Relaxed point defects in La9Ni5O19 (Fmm2)

Each is one defect in a periodic cell, named by the atoms that it adds and removes. Nearby atoms may have rearranged, and its site needn't be the most stable one. Unless it was free, the lattice is the bulk crystal's, which may come from another functional.

One interstitial O atom (La36Ni20O77, net moment 2 μB), relaxed in r2SCAN+U with the lattice free:
133
Lattice="10.8299 0 0.0001 -0.0002 0 -12.4985 -16.2446 13.8674 18.7476" pbc="T T T"
O 2.741 2.292 -7.373
O 8.122 2.292 -7.374
La 5.433 2.511 -6.89
La 0.018 2.547 -6.835
O -4.028 4.059 -5.285
O -1.373 4.055 -5.297
O 1.409 4.055 -5.295
O 4.064 4.059 -5.287
Ni 0.018 5.466 -5.051
O -1.32 1.467 -4.954
O 1.356 1.467 -4.953
Ni -2.696 2.752 -4.97
Ni 2.732 2.752 -4.971
O 4.12 1.44 -4.892
O 6.745 1.44 -4.892
La 5.432 2.88 -3.351
La 0.018 2.649 -3.261
La -2.667 5.524 -3.333
La 2.703 5.523 -3.333
O -2.712 3.171 -2.873
O 2.751 3.171 -2.873
O -5.398 5.292 -2.88
O 0.017 5.281 -2.89
O 5.435 2.328 -1.048
O 0.023 2.52 -0.963
O -2.689 5.851 -1.031
O 2.723 5.851 -1.031
O 0.018 8.017 -1.017
O -5.396 8.056 -1.033
O 2.893 -0.001 -0.75
La -2.752 2.546 -0.584
La 2.786 2.546 -0.583
La 0.018 5.538 -0.537
La -5.397 5.621 -0.517
La -8.113 8.261 -0.536
La -2.682 8.261 -0.536
O -4.045 4.116 0.962
O -1.339 4.131 1.011
O 1.375 4.132 1.015
O 4.08 4.115 0.961
O -9.443 9.806 0.964
O -6.788 9.809 0.952
O -4.006 9.809 0.954
O -1.352 9.806 0.963
Ni -2.697 5.542 1.136
Ni 2.733 5.542 1.137
Ni 0.018 8.353 1.147
O -1.429 1.378 1.224
O 1.465 1.377 1.229
Ni 0.018 2.719 1.183
Ni -5.397 8.398 1.198
Ni 5.433 2.744 1.323
O -6.743 6.967 1.29
O -4.051 6.967 1.291
O -1.342 6.958 1.308
O 1.377 6.959 1.309
O 3.985 1.386 1.431
O 6.881 1.386 1.432
La -2.643 2.88 2.858
La 2.68 2.88 2.858
La -5.397 5.534 2.915
La 0.018 5.513 2.886
La -8.082 8.341 2.917
La -2.712 8.341 2.916
La -10.812 10.985 2.898
La -5.397 11.215 2.988
O 0.015 3.142 3.366
O 5.431 3.203 3.376
O -2.709 5.337 3.371
O 2.747 5.337 3.371
O -5.398 8.583 3.36
O 0.017 8.572 3.369
O -8.128 10.693 3.376
O -2.665 10.693 3.376
O -5.396 5.847 5.232
O 0.019 5.808 5.216
O -8.104 8.013 5.219
O -2.692 8.013 5.218
O -10.811 11.536 5.201
O -5.396 11.343 5.286
La -2.698 5.603 5.713
La 2.733 5.603 5.713
La 0.018 8.243 5.733
La -5.397 8.326 5.712
La -8.166 11.318 5.666
La -2.628 11.318 5.666
O -9.46 9.749 7.211
O -1.334 9.748 7.21
O -6.754 9.733 7.262
O -4.04 9.733 7.263
Ni -5.397 5.511 7.396
Ni -8.112 8.322 7.386
Ni -2.682 8.322 7.386
Ni -5.397 11.145 7.432
O -1.328 6.897 7.539
O 1.364 6.897 7.54
O -6.844 12.487 7.475
O -3.95 12.487 7.476
Ni -13.526 13.866 7.507
Ni -8.098 13.866 7.506
O -6.756 6.906 7.557
O -4.037 6.906 7.558
Ni -10.812 11.12 7.572
O -12.26 12.478 7.68
O -9.364 12.479 7.681
La -5.397 8.351 9.136
La -8.058 10.984 9.107
La -2.735 10.985 9.107
La 0.018 8.331 9.164
O -8.124 8.527 9.62
O -2.669 8.527 9.62
O -10.813 10.661 9.625
O -5.398 10.722 9.616
O -13.504 11.573 11.374
O -8.123 11.572 11.374
O -10.811 13.866 11.79
La -5.396 11.317 11.913
La -10.811 11.353 11.858
O -16.227 13.866 11.94
La -13.536 13.866 12.383
La -8.088 13.866 12.383
Ni -8.111 11.112 13.777
Ni -2.682 11.112 13.778
O -6.735 12.397 13.794
O -4.059 12.397 13.795
Ni -10.812 13.866 13.779
O -12.124 12.424 13.855
O -9.499 12.424 13.856
Ni -16.227 13.866 13.98
O -16.228 13.865 15.932
O -8.275 13.865 17.997
La -16.226 13.866 18.331
La -10.812 13.866 18.69

One interstitial He atom (HeLa36Ni20O76), relaxed in r2SCAN+U with the lattice free:
133
Lattice="10.881 0 -0.0002 0.0002 -0.0005 -12.4169 -16.3219 13.9586 18.6259" pbc="T T T"
Ni 2.725 0.002 -11.121
Ni 8.159 0.002 -11.121
He 0.001 0.008 -9.319
O 2.714 2.3 -7.255
O 8.182 2.3 -7.256
O -0.001 0.002 -6.87
O 5.44 0.003 -6.916
La -0.001 2.536 -6.79
La 5.439 2.528 -6.801
La 2.713 0.003 -6.256
La 8.17 0.003 -6.257
O -4.086 4.12 -5.271
O -1.353 4.122 -5.256
O 1.355 4.122 -5.261
O 4.088 4.12 -5.266
Ni 0 0.003 -4.868
Ni 5.441 0.002 -4.896
Ni -2.72 2.757 -4.934
Ni 2.721 2.757 -4.934
O -1.271 1.391 -4.795
O 1.271 1.393 -4.8
O 4.171 1.39 -4.815
O 6.711 1.391 -4.821
La 0.002 2.92 -3.333
La 5.442 2.915 -3.338
La -2.723 5.572 -3.323
La 2.723 5.572 -3.323
O -5.437 5.332 -2.856
O 0.004 5.338 -2.855
O -2.734 3.218 -2.85
O 2.726 3.218 -2.85
O -0.003 2.313 -1.049
O 5.437 2.31 -1.045
O -2.719 5.916 -1.034
O 2.727 5.916 -1.034
O 0 8.046 -1.035
O -5.441 8.051 -1.035
O 2.745 0.002 -0.723
O 8.136 0.002 -0.723
La -2.729 2.538 -0.593
La 2.733 2.538 -0.593
La -5.44 5.639 -0.517
La 0 5.638 -0.518
La -8.159 8.328 -0.517
La -2.72 8.328 -0.518
La 0.001 0.002 -0.09
La 5.441 0.002 -0.066
O -4.073 4.12 0.946
O 1.367 4.122 0.946
O -9.527 9.843 0.94
O -6.794 9.841 0.95
O -4.086 9.841 0.95
O -1.353 9.843 0.94
O -1.364 4.123 0.951
O 4.076 4.121 0.951
Ni -2.72 5.557 1.111
Ni 2.721 5.557 1.112
Ni -5.44 8.404 1.114
Ni 0.001 8.406 1.108
Ni 0.001 2.753 1.25
Ni 5.442 2.754 1.273
O -6.8 6.981 1.302
O -4.08 6.98 1.3
O -1.359 6.981 1.302
O 1.36 6.98 1.3
O -1.455 1.394 1.354
O 1.457 1.393 1.353
O 3.993 1.389 1.395
O 6.89 1.389 1.393
La -2.714 2.909 2.87
La 2.713 2.91 2.87
La -5.44 5.565 2.885
La 0.001 5.56 2.883
La -8.163 8.391 2.885
La -2.717 8.391 2.885
La -10.88 11.047 2.87
La -5.44 11.043 2.874
O 0.005 3.198 3.358
O 5.446 3.209 3.361
O -2.719 5.326 3.353
O 2.717 5.326 3.353
O -5.438 8.625 3.353
O 0.002 8.631 3.352
O -8.17 10.745 3.359
O -2.71 10.745 3.359
O -5.444 5.917 5.173
O -0.003 5.911 5.173
O -8.162 8.046 5.174
O -2.716 8.046 5.174
O -10.881 11.653 5.164
O -5.44 11.651 5.159
La -8.171 11.426 5.614
La -2.709 11.426 5.614
La -2.717 5.635 5.691
La 2.72 5.635 5.691
La -5.44 8.324 5.691
La 0.001 8.324 5.691
O -9.514 9.842 7.156
O -6.805 9.84 7.157
O -4.074 9.84 7.156
O -1.365 9.842 7.157
Ni -5.44 5.558 7.317
Ni 0.001 5.559 7.323
Ni -8.16 8.406 7.319
Ni -2.719 8.406 7.319
O -6.799 6.983 7.511
O -4.08 6.982 7.508
O -1.359 6.983 7.51
O 1.361 6.983 7.507
Ni -10.88 11.208 7.481
Ni -5.44 11.21 7.459
O -12.33 12.574 7.603
O -9.431 12.574 7.603
O -6.895 12.571 7.563
O -3.985 12.571 7.563
La -5.439 8.404 9.091
La 0.001 8.398 9.093
La -8.154 11.054 9.077
La -2.726 11.054 9.077
O -8.159 8.636 9.562
O -2.723 8.636 9.562
O -10.88 10.753 9.57
O -5.44 10.766 9.566
O -13.613 11.665 11.369
O -8.147 11.666 11.369
La -10.881 11.437 11.823
La -5.44 11.429 11.834
Ni -8.161 11.206 13.691
Ni -2.719 11.206 13.691
O -12.151 12.572 13.808
O -9.61 12.573 13.807
O -6.711 12.571 13.828
O -4.169 12.572 13.827

One interstitial Na atom (La36NaNi20O76, net moment 0.3 μB), relaxed in r2SCAN+U with the lattice free:
133
Lattice="10.8897 0 0 0 0 -12.3991 -16.3346 14.0058 18.5987" pbc="T T T"
O 8.152 2.292 -7.265
O 2.708 2.286 -7.24
La 0.011 2.54 -6.791
La 5.403 2.54 -6.791
O -4.102 4.139 -5.278
O -1.374 4.139 -5.278
O 1.337 4.112 -5.265
O 4.077 4.112 -5.264
Ni -2.738 2.769 -4.987
O -1.284 1.411 -4.874
O 6.698 1.411 -4.874
Ni 2.707 2.761 -4.901
O 1.319 1.356 -4.656
O 4.095 1.356 -4.656
La -0.058 2.928 -3.327
La 5.472 2.928 -3.327
La -2.738 5.582 -3.323
La 2.707 5.571 -3.315
O -2.738 3.225 -2.854
O -5.452 5.342 -2.854
O -0.023 5.342 -2.854
O 2.706 3.212 -2.822
O -0.059 2.313 -1.064
O 5.47 2.313 -1.064
O -2.737 5.945 -1.034
O 2.707 5.924 -1.034
O -5.447 8.061 -1.032
O -0.03 8.061 -1.032
La -2.737 2.525 -0.582
La 2.707 2.596 -0.559
La -5.446 5.66 -0.517
La -0.03 5.66 -0.517
La -8.183 8.339 -0.521
La -2.738 8.35 -0.519
O 1.347 4.151 0.943
O 4.067 4.151 0.943
O -9.547 9.864 0.921
O -6.818 9.864 0.922
O -4.108 9.891 0.934
O -1.368 9.891 0.935
O -4.095 4.153 0.957
O -1.38 4.153 0.959
Ni -2.738 5.587 1.127
Ni 2.707 5.585 1.113
Ni -5.457 8.435 1.107
Ni -0.018 8.435 1.108
O 1.424 1.43 1.347
O 3.991 1.43 1.347
Ni -0.019 2.78 1.262
Ni 5.433 2.78 1.261
O -6.819 7.008 1.299
O -4.095 7.017 1.305
O -1.381 7.017 1.306
O 1.344 7.008 1.298
O -1.45 1.424 1.406
O 6.864 1.424 1.405
La -2.738 2.925 2.865
La 2.707 2.917 2.858
La -5.463 5.585 2.881
La -0.012 5.585 2.881
La -8.183 8.421 2.877
La -2.738 8.432 2.885
La -10.862 11.075 2.873
La -5.503 11.075 2.873
O 2.707 5.339 3.345
O -5.467 8.661 3.345
O -0.007 8.661 3.346
O -8.183 10.778 3.346
O 0.011 3.237 3.38
O 5.404 3.237 3.379
O -2.739 5.359 3.35
O -2.739 10.79 3.378
O -10.865 11.689 5.136
O -5.504 11.689 5.136
O -5.475 5.942 5.168
O -0.002 5.942 5.168
O -8.182 8.058 5.166
O -2.738 8.079 5.166
La -2.737 11.407 5.64
La -8.182 11.477 5.617
La -2.738 5.663 5.678
La 2.707 5.653 5.68
La -5.475 8.342 5.683
La -0.001 8.342 5.682
O -4.098 9.852 7.143
O -1.378 9.851 7.143
O -9.54 9.85 7.157
O -6.825 9.85 7.158
Ni -5.463 5.568 7.307
Ni -0.013 5.568 7.307
Ni -8.183 8.416 7.326
Ni -2.738 8.418 7.312
Ni -13.627 14.004 7.42
O -6.825 6.986 7.506
O -4.101 6.995 7.498
O -1.374 6.995 7.498
O 1.35 6.986 7.505
Ni -10.902 11.223 7.461
Ni -5.464 11.223 7.462
O -12.344 12.573 7.547
O -4.021 12.573 7.546
Ni -8.183 14.004 7.53
O -9.471 12.579 7.604
O -6.895 12.579 7.606
La -5.457 8.418 9.081
La -0.018 8.418 9.081
La -8.183 11.078 9.064
La -2.738 11.086 9.058
O -8.184 8.643 9.55
O -2.738 8.664 9.544
O -10.931 10.766 9.579
O -5.434 10.766 9.579
O -8.182 11.71 11.334
O -13.626 11.716 11.359
O -16.185 14.004 11.7
O -11.069 14.004 11.7
La -10.931 11.462 11.808
La -5.434 11.463 11.808
La -13.627 14.004 12.249
La -8.183 14.004 12.346
Ni -8.183 11.234 13.611
Ni -2.738 11.242 13.697
O -9.637 12.592 13.724
O -6.729 12.592 13.725
Ni -16.33 14.004 13.712
Ni -10.925 14.004 13.712
O -12.239 12.647 13.943
O -4.126 12.647 13.942
Na -13.627 14.004 15.419
O -13.627 14.004 17.749
O -8.182 14.004 17.905
La -10.878 14.004 18.573
La -5.488 14.004 18.574

One interstitial Cu atom (CuLa36Ni20O76, net moment 0.3 μB), relaxed in r2SCAN+U with the lattice free:
133
Lattice="10.8948 0.0062 0.0047 -0.0053 -0.0359 -12.3901 -16.3422 13.948 -18.551" pbc="T T T"
Ni -8.15 13.917 -29.623
O -13.652 11.677 -25.868
O -8.194 11.67 -25.843
La -5.409 11.43 -25.369
La -10.906 11.415 -25.349
La -13.613 13.906 -24.78
O -9.536 9.792 -23.851
O -6.801 9.782 -23.862
O -1.358 9.781 -23.871
O -4.089 9.8 -23.842
Ni -8.161 11.148 -23.54
Ni -2.72 11.128 -23.455
O -12.176 12.436 -23.359
O -9.588 12.514 -23.397
O -6.718 12.499 -23.398
Ni -10.927 13.916 -23.352
Ni -5.438 13.926 -23.418
O -4.133 12.514 -23.309
La -8.153 8.345 -21.887
La -2.703 8.325 -21.883
La -10.847 10.995 -21.898
La -5.466 10.998 -21.907
O -5.454 8.573 -21.424
O 0.015 8.59 -21.425
O -8.151 10.684 -21.415
O -2.698 10.661 -21.401
O -5.478 5.842 -19.594
O 0.01 5.878 -19.6
O -8.176 7.982 -19.601
O -2.73 8.003 -19.602
O -10.781 11.619 -19.625
O -5.486 11.637 -19.638
O -13.592 13.94 -19.548
La -2.709 11.334 -19.174
La -8.154 11.402 -19.163
La -2.694 5.596 -19.085
La 2.761 5.573 -19.076
La -5.442 8.264 -19.089
La 0.044 8.276 -19.089
O 1.402 4.093 -17.658
O -4.063 9.817 -17.658
O -1.343 9.812 -17.671
O 4.154 4 -17.557
O -4.04 4.13 -17.624
O -1.321 4.072 -17.627
O -9.507 9.805 -17.596
O -6.791 9.798 -17.631
Ni 0.024 5.521 -17.462
Ni -2.708 8.377 -17.473
Ni -5.433 5.51 -17.439
Ni -8.153 8.365 -17.449
Ni -10.873 11.182 -17.35
O -6.802 6.926 -17.272
O -4.082 6.962 -17.274
O -1.343 6.953 -17.276
O 1.375 6.954 -17.257
Ni -5.429 11.183 -17.349
O -12.315 12.545 -17.307
O -3.976 12.556 -17.305
O -9.435 12.545 -17.171
O -6.865 12.539 -17.186
La -0.017 2.884 -15.698
La 5.545 2.905 -15.666
La -2.699 5.55 -15.698
La 2.725 5.554 -15.679
La -5.429 8.384 -15.694
La 0.003 8.396 -15.694
La -8.148 11.04 -15.706
La -2.703 11.061 -15.725
O -2.733 3.197 -15.211
O 2.609 3.231 -15.17
O -5.415 5.318 -15.218
O -0.004 5.31 -15.229
O -8.138 8.604 -15.219
O -2.7 8.637 -15.238
O -10.953 10.742 -15.216
O -5.406 10.739 -15.227
O -0.073 2.328 -13.409
O 5.557 2.395 -13.368
O -2.69 5.879 -13.397
O 2.747 5.859 -13.387
O -5.405 8.007 -13.413
O 0.031 8.007 -13.414
La -2.693 2.545 -12.946
La 2.727 2.678 -12.916
La -5.405 5.617 -12.89
La -0.011 5.625 -12.894
La -8.159 8.292 -12.891
La -2.718 8.309 -12.898
O -4.058 4.12 -11.381
O -1.342 4.107 -11.365
O 1.374 4.12 -11.422
O 4.105 4.12 -11.397
Ni -5.431 8.39 -11.27
Ni 0.016 8.391 -11.27
Ni 2.752 -0.025 -11.249
Ni -2.7 5.545 -11.228
Ni 2.742 5.55 -11.241
O 1.477 1.381 -11.113
O 4.024 1.382 -11.097
Ni 0.02 2.727 -11.118
Ni 5.477 2.739 -11.15
O -6.788 6.961 -11.075
O -4.065 6.969 -11.074
O -1.336 6.963 -11.074
O 1.381 6.969 -11.061
O -1.413 1.362 -10.969
O 6.911 1.375 -10.977
La -2.713 2.879 -9.508
La 2.748 2.856 -9.489
La -5.433 5.535 -9.499
La 0.036 5.528 -9.491
O 0.121 3.168 -9.003
O 5.458 3.181 -9.015
O -2.704 5.321 -9.018
O 2.745 5.271 -9.02
O 2.85 2.261 -7.191
O 8.192 2.298 -7.228
O 0.079 -0.012 -6.892
O 5.268 0.068 -6.817
La 5.444 2.535 -6.79
La 0.021 2.502 -6.747
La 8.167 -0.004 -6.194
Ni -2.715 2.76 -4.939
O -1.304 1.374 -4.787
O 1.274 1.408 -4.766
O 6.667 1.457 -4.833
Ni 2.737 2.734 -4.818
O 3.989 1.194 -4.272
Cu 3.327 0.454 -2.69
O 8.191 0.026 -0.704
La 5.542 0.017 -0.089
La 10.857 0.015 -0.093

One interstitial Cl atom (ClLa36Ni20O76, net moment 0.8 μB), relaxed in r2SCAN+U with the lattice free:
133
Lattice="10.8605 -0.0001 -0.009 0.0101 0.0002 -12.4936 -16.2758 13.9286 -18.7268" pbc="T T T"
O -13.502 11.631 -26.052
O -7.936 11.605 -26.112
La -10.889 11.379 -25.586
La -5.389 11.412 -25.605
O -9.429 9.85 -24.063
O -4.047 9.837 -24.041
O -1.324 9.83 -23.993
O -6.767 9.854 -23.969
O -9.491 12.453 -23.873
Ni -8.106 11.178 -23.763
Ni -2.684 11.182 -23.682
O -12.098 12.507 -23.599
O -6.72 12.501 -23.616
O -4.124 12.526 -23.599
La -8.127 8.393 -22.067
La -2.678 8.389 -22.077
La -5.383 11.046 -22.095
La -10.806 11.098 -22.053
O -5.371 8.619 -21.609
O 0.07 8.628 -21.628
O -2.738 10.734 -21.592
O -8.192 10.755 -21.606
O -5.43 5.884 -19.769
O -0.013 5.913 -19.761
O -8.075 8.058 -19.768
O -2.633 8.069 -19.77
O -5.467 11.622 -19.788
O -10.983 11.417 -19.689
La -2.653 5.657 -19.272
La 2.744 5.653 -19.262
La -5.409 8.317 -19.255
La 0.018 8.377 -19.265
La -8.049 11.43 -19.333
La -2.665 11.38 -19.319
O -4.007 4.112 -17.823
O 1.382 4.121 -17.799
O -9.456 9.811 -17.786
O -6.756 9.825 -17.76
O -4.034 9.82 -17.817
O -1.341 4.11 -17.727
O 4.095 4.129 -17.748
O -1.33 9.787 -17.667
Ni -5.394 5.545 -17.601
Ni 0.03 5.565 -17.602
Ni -8.107 8.388 -17.613
Ni -2.692 8.381 -17.6
O -4.044 6.963 -17.462
O 1.389 6.974 -17.454
Ni -10.828 11.175 -17.488
O -6.751 6.966 -17.428
O -1.334 6.964 -17.413
Ni -5.391 11.184 -17.434
O -9.367 12.554 -17.45
O -3.946 12.542 -17.342
O -12.277 12.551 -17.29
O -6.827 12.549 -17.244
La 0.043 2.918 -15.852
La -8.139 11.017 -15.867
La 5.48 2.866 -15.818
La -2.702 5.57 -15.824
La 2.747 5.573 -15.834
La -5.392 8.366 -15.818
La 0.037 8.386 -15.841
La -2.702 11.023 -15.849
O -2.77 3.21 -15.363
O 2.684 3.228 -15.351
O -5.366 5.334 -15.378
O 0.054 5.343 -15.368
O -8.115 8.573 -15.367
O -2.739 8.574 -15.354
O -10.743 10.743 -15.365
O -5.306 10.705 -15.365
O -0.043 2.338 -13.547
O 5.3 2.546 -13.456
O -2.649 5.905 -13.526
O 2.793 5.892 -13.527
O -5.451 8.048 -13.511
O 0.001 8.077 -13.527
La -2.623 2.531 -13.091
La 2.76 2.582 -13.077
La -5.417 5.584 -13.013
La 0.016 5.645 -13.012
La -8.088 8.304 -13.021
La -2.691 8.311 -13.009
La 5.38 0.016 -12.505
O 1.392 4.14 -11.576
O -4.03 4.15 -11.546
O -1.33 4.136 -11.518
O 4.096 4.174 -11.424
Ni -2.681 5.573 -11.372
Ni 2.733 5.58 -11.357
Ni -5.406 8.396 -11.352
Ni 0.032 8.416 -11.359
Ni 5.458 2.786 -11.256
Ni 2.734 0.016 -11.156
Ni 8.204 0.016 -11.18
O 6.919 1.407 -11.219
Ni 0.035 2.778 -11.192
O -6.769 6.999 -11.16
O -4.047 6.986 -11.204
O -1.325 6.995 -11.186
O 1.381 6.999 -11.218
O 1.479 1.42 -11.1
O 4.009 1.411 -11.057
O -1.401 1.412 -11.003
La -2.714 2.945 -9.626
La 2.723 2.938 -9.607
La -5.398 5.576 -9.59
La 0.033 5.596 -9.576
O 5.544 3.218 -9.133
O 0.12 3.256 -9.124
O -2.69 5.388 -9.124
O 2.686 5.387 -9.112
O -2.521 2.354 -7.378
O 2.774 2.335 -7.323
O 5.357 0.021 -6.957
O 10.836 0.018 -6.966
La 0.025 2.549 -6.871
La 5.387 2.58 -6.862
La 8.225 0.016 -6.45
La 2.769 0.014 -6.279
O 6.783 1.509 -5.145
Ni -0.007 0.018 -4.955
Ni 5.516 0.018 -4.965
Ni -2.691 2.784 -5.026
Ni 2.731 2.78 -4.955
O 1.297 1.441 -4.866
O -1.303 1.461 -4.878
O 4.171 1.46 -4.872
Cl 6.207 0.018 -2.71
O 2.759 0.016 -0.68
O 8.452 0.015 -0.667
La 0.018 0.016 -0.047

One interstitial F atom (FLa36Ni20O76, net moment 0.5 μB), relaxed in r2SCAN+U with the lattice free:
133
Lattice="10.8355 0 -0.0012 0.0015 0 -12.4705 -16.2511 13.9218 -18.7039" pbc="T T T"
O -13.545 11.615 -25.974
O -8.12 11.464 -25.906
La -10.88 11.384 -25.517
La -5.391 11.378 -25.511
O -4.069 9.815 -23.974
O -1.357 9.816 -23.973
O -9.491 9.801 -23.942
O -6.771 9.802 -23.936
Ni -8.131 11.188 -23.723
Ni -2.715 11.18 -23.627
O -9.572 12.542 -23.642
O -6.693 12.543 -23.626
O -12.106 12.538 -23.509
O -4.16 12.537 -23.514
La -10.809 11.03 -22.062
La -8.134 8.39 -22.036
La -2.713 8.38 -22.02
La -5.453 11.039 -22.049
O -5.411 8.598 -21.554
O -0.017 8.588 -21.569
O -2.723 10.718 -21.56
O -8.131 10.752 -21.569
O -10.86 11.618 -19.8
O -5.406 11.642 -19.781
O -5.426 5.895 -19.72
O -0.007 5.889 -19.723
O -2.689 8.034 -19.719
O -8.159 8.057 -19.724
La -8.132 11.411 -19.283
La -2.718 11.419 -19.314
La -2.711 5.59 -19.223
La 2.701 5.642 -19.213
La -5.419 8.315 -19.21
La -0.01 8.299 -19.227
O -4.074 4.138 -17.707
O -1.354 4.137 -17.701
O 1.348 4.124 -17.739
O 4.06 4.123 -17.738
O -6.776 9.818 -17.74
O -4.051 9.825 -17.744
O -1.338 9.85 -17.731
O -9.521 9.851 -17.734
Ni -5.43 5.564 -17.565
Ni 0 5.561 -17.556
Ni -2.707 8.386 -17.56
Ni -8.14 8.413 -17.535
O -6.787 6.983 -17.397
O -4.071 6.981 -17.391
O -1.355 6.98 -17.379
O 1.35 6.986 -17.385
Ni -10.846 11.164 -17.421
Ni -5.418 11.169 -17.41
O -9.473 12.455 -17.371
O -6.856 12.493 -17.363
O -12.23 12.474 -17.328
O -3.981 12.519 -17.303
La -0.036 2.9 -15.815
La 5.443 2.908 -15.829
La -2.717 5.549 -15.801
La 2.704 5.558 -15.785
La -5.437 8.385 -15.791
La 0.005 8.378 -15.781
La -2.721 11.032 -15.809
La -8.125 11.144 -15.758
O -2.714 3.187 -15.335
O 2.694 3.22 -15.326
O 0.006 5.341 -15.319
O -5.436 5.351 -15.333
O -8.135 8.638 -15.334
O -2.713 8.612 -15.328
O -10.849 10.732 -15.316
O -5.413 10.729 -15.312
O 5.393 2.321 -13.567
O 0.011 2.297 -13.546
O -2.742 5.882 -13.489
O 2.728 5.905 -13.484
O -5.426 8.05 -13.487
O -0.009 8.044 -13.485
La 2.699 2.519 -13.079
La -2.715 2.528 -13.048
La -5.428 5.64 -12.991
La -0.002 5.624 -12.975
La -8.13 8.349 -12.987
La -2.718 8.297 -12.977
O -4.104 4.087 -11.5
O -1.359 4.12 -11.505
O 1.366 4.114 -11.51
O 4.079 4.089 -11.496
Ni -2.723 5.526 -11.3
Ni 2.71 5.552 -11.325
Ni -5.419 8.378 -11.32
Ni -0.013 8.375 -11.33
Ni 2.741 0.009 -11.163
Ni -0.001 2.769 -11.176
Ni 5.406 2.775 -11.188
O -1.37 6.956 -11.162
O 1.346 6.958 -11.157
O -1.439 1.446 -11.128
O 1.436 1.419 -11.068
O 4.023 1.465 -11.095
O 6.78 1.484 -11.138
O -6.774 6.959 -11.143
O -4.068 6.953 -11.15
Ni 8.075 0.009 -11.048
La 2.696 2.907 -9.574
La -0.02 5.553 -9.556
La -2.708 2.795 -9.523
La -5.413 5.561 -9.545
O 0.004 3.209 -9.077
O 5.403 3.207 -9.083
O -2.718 5.301 -9.1
O 2.704 5.327 -9.094
F 8.075 0.009 -8.95
O 2.706 2.324 -7.27
O -2.704 2.475 -7.201
O 0.077 0.009 -6.951
O 5.3 0.009 -6.954
La 0.025 2.561 -6.806
La 5.371 2.555 -6.814
La 8.124 0.009 -6.467
La 2.7 0.009 -6.291
Ni -2.715 2.751 -5.018
Ni 5.413 0.009 -4.945
Ni 10.823 0.009 -4.942
O -1.278 1.396 -4.921
O 6.679 1.396 -4.938
Ni 2.7 2.759 -4.922
O 1.255 1.402 -4.809
O 4.145 1.401 -4.805
O 2.766 0.009 -0.696
O 8.032 0.009 -0.663
La 5.429 0.009 -0.125
La 10.808 0.009 -0.016

One interstitial B atom (BLa36Ni20O76, net moment 2.3 μB), relaxed in r2SCAN+U with the lattice free:
133
Lattice="10.897 0.0001 0 0.0002 0.0537 -12.3685 16.3452 13.9862 18.4907" pbc="T T T"
Ni 2.803 0.073 -10.943
Ni 8.095 0.073 -10.943
O 8.245 2.332 -7.292
O 13.548 2.333 -7.291
La 10.898 2.57 -6.806
La 5.45 2.728 -6.805
O 6.805 4.179 -5.337
O 9.537 4.196 -5.271
O 12.258 4.196 -5.269
O 14.991 4.179 -5.339
O 4.204 1.396 -5.048
O 6.695 1.396 -5.047
Ni 8.168 2.794 -5.003
Ni 13.628 2.794 -5.005
Ni 0.001 0.022 -4.864
Ni 5.449 0.024 -4.874
O 9.608 1.447 -4.824
O 12.188 1.447 -4.824
La 5.449 2.904 -3.395
La 10.898 2.927 -3.355
La 8.168 5.59 -3.348
La 13.629 5.591 -3.348
O 8.102 3.233 -2.871
O 13.697 3.233 -2.872
O 16.345 5.345 -2.901
O 10.897 5.378 -2.87
O 5.452 2.237 -1.186
O 10.902 2.199 -1.117
O 8.179 6.009 -1.078
O 13.614 6.009 -1.078
O 16.347 8.127 -1.053
O 10.898 8.133 -1.036
La 8.154 2.531 -0.598
La 13.639 2.531 -0.598
La 16.346 5.7 -0.563
La 10.898 5.713 -0.545
La 13.646 8.389 -0.539
La 19.046 8.389 -0.539
La 5.449 0.102 -0.123
O 14.978 4.199 0.849
O 6.817 4.199 0.851
O 9.524 4.17 0.854
O 12.271 4.17 0.857
O 12.252 9.907 0.935
O 20.441 9.907 0.934
O 14.986 9.892 0.983
O 17.706 9.891 0.984
Ni 8.178 5.618 1.064
Ni 13.617 5.618 1.064
Ni 10.898 8.473 1.101
Ni 16.346 8.463 1.116
Ni 10.898 2.799 1.192
O 9.459 1.43 1.338
O 12.335 1.429 1.341
Ni 5.449 2.868 1.312
O 9.538 7.047 1.285
O 12.258 7.047 1.287
O 14.976 7.047 1.269
O 17.717 7.047 1.27
O 4.024 1.539 1.363
O 6.874 1.539 1.365
La 8.206 2.961 2.826
La 13.59 2.961 2.826
La 10.897 5.605 2.84
La 16.346 5.655 2.839
La 13.603 8.488 2.836
La 19.09 8.488 2.836
La 16.346 11.141 2.82
La 21.794 11.198 2.831
O 5.448 3.325 3.346
O 10.896 3.273 3.319
O 8.192 5.375 3.301
O 13.605 5.375 3.301
O 16.345 8.695 3.326
O 10.897 8.79 3.328
O 13.546 10.862 3.316
O 19.146 10.862 3.316
O 10.899 5.998 5.115
O 16.348 5.952 5.12
O 13.594 8.11 5.122
O 19.097 8.11 5.122
O 16.346 11.719 5.111
O 21.794 11.762 5.245
La 13.632 11.465 5.541
La 19.06 11.465 5.541
La 8.203 5.693 5.63
La 13.591 5.693 5.63
La 10.898 8.405 5.641
La 16.346 8.357 5.639
La 16.347 14.008 6.236
O 14.997 9.823 7.108
O 17.695 9.823 7.108
O 12.306 9.958 7.079
O 20.386 9.958 7.079
Ni 16.346 5.567 7.245
Ni 10.898 5.577 7.264
Ni 13.615 8.437 7.264
Ni 19.077 8.437 7.264
O 9.541 7.016 7.449
O 14.968 6.979 7.444
O 17.725 6.979 7.446
Ni 16.346 11.226 7.414
O 12.254 7.016 7.45
Ni 21.795 11.252 7.466
O 14.796 12.536 7.534
O 17.896 12.535 7.534
O 20.638 12.865 8.278
O 22.951 12.865 8.278
La 16.346 8.383 9.012
La 10.897 8.364 9.051
La 13.701 11.023 9.06
La 18.991 11.023 9.06
B 21.794 13.149 9.065
O 13.639 8.627 9.494
O 19.055 8.627 9.494
O 16.346 10.743 9.518
O 21.795 10.654 9.515
O 21.794 13.531 10.354
O 13.725 11.571 11.329
O 18.967 11.571 11.329
O 16.346 13.976 11.6
La 21.795 11.313 11.758
La 16.346 11.403 11.783
La 18.986 13.986 12.218
La 24.603 13.986 12.218
O 20.549 12.631 13.534
O 23.04 12.631 13.534
Ni 13.617 11.242 13.567
Ni 19.075 11.242 13.566
O 15.057 12.594 13.735
O 17.635 12.593 13.735
O 19.339 13.839 17.908
O 24.248 13.839 17.908
